Relaxed structures: Fm-3m LaSe(100) on P42/mnm IrO2(110)

2 cells of LaSe(100) on 2 of IrO2(110), with [010] along [001]; the film is strained by +3.9% and +3.9% in the plane and −1.3% along its normal. The learned potential PET-MAD placed the film on the substrate, for up to three pairs of terminations. DFT then relaxed up to 6 Å on each side of the interface, with the rest of the substrate held and the rest of the film rigid, and the same atoms of each slab alone.

The interface (16 Ir, 8 La, 32 O and 8 Se atoms), relaxed in r2SCAN+rVV10:
64
Lattice="6.3177 0 0 0 6.3217 0 0 0 38.4" pbc="T T F"
O 0 0.018 7.537
O 3.158 0.018 7.537
O 1.58 4.38 8.645
O 4.739 4.38 8.645
Ir 1.58 0.017 8.685
Ir 4.739 0.017 8.685
O 1.579 1.975 8.65
O 4.738 1.975 8.65
Ir 0 3.179 8.771
Ir 3.159 3.179 8.771
O 3.158 0.012 9.936
O 6.317 0.012 9.936
O 0 3.142 10.688
O 3.158 3.142 10.688
O 1.579 1.211 11.882
O 4.738 1.211 11.882
Ir 1.579 3.159 11.886
Ir 4.738 3.159 11.886
O 1.58 5.105 11.874
O 4.739 5.105 11.874
Ir 0 6.32 11.881
Ir 3.159 6.32 11.881
O 0 3.161 13.106
O 3.159 3.161 13.106
O 0 0 13.848
O 3.159 0 13.848
Ir 4.738 0.004 15.059
O 1.579 1.948 15.066
O 4.738 1.952 15.057
Ir 0 3.162 15.064
Ir 3.158 3.162 15.064
O 1.579 4.373 15.062
O 4.738 4.376 15.069
Ir 1.579 6.321 15.059
O 0 0.008 16.254
O 3.159 0.006 16.254
O 3.158 3.159 17.023
O 6.316 3.159 17.023
Ir 1.578 3.075 18.238
Ir 4.737 3.232 18.238
Ir 3.156 6.313 18.301
Ir 6.316 6.312 18.302
O 1.578 1.148 18.363
O 4.736 1.243 18.387
O 1.577 5.063 18.399
O 4.737 5.157 18.364
O 3.158 3.149 19.545
O 6.316 3.15 19.545
La 4.738 1.676 20.76
La 1.579 4.606 20.774
Se 1.579 1.367 21.753
Se 4.737 4.921 21.756
La 1.579 1.54 24.559
Se 4.738 1.603 24.588
Se 1.579 4.691 24.587
La 4.738 4.753 24.561
Se 1.578 1.567 27.627
Se 4.737 4.727 27.627
La 4.739 1.568 27.661
La 1.58 4.729 27.661
La 1.576 1.567 30.486
La 4.735 4.728 30.486
Se 4.738 1.567 30.757
Se 1.579 4.728 30.757

The strained slab of Fm-3m LaSe(100) alone (8 La and 8 Se atoms), relaxed in r2SCAN+rVV10:
16
Lattice="6.3177 0 0 0 6.3217 0 0 0 22.4" pbc="T T F"
Se 1.589 1.619 6.595
Se 4.748 4.781 6.595
La 4.744 1.625 6.869
La 1.587 4.775 6.869
La 1.591 1.616 9.693
Se 4.748 1.619 9.729
Se 1.585 4.777 9.729
La 4.744 4.782 9.693
Se 1.587 1.616 12.675
La 4.748 1.618 12.71
La 1.589 4.779 12.71
Se 4.746 4.777 12.675
La 1.585 1.616 15.535
La 4.743 4.777 15.535
Se 4.747 1.617 15.805
Se 1.588 4.777 15.805
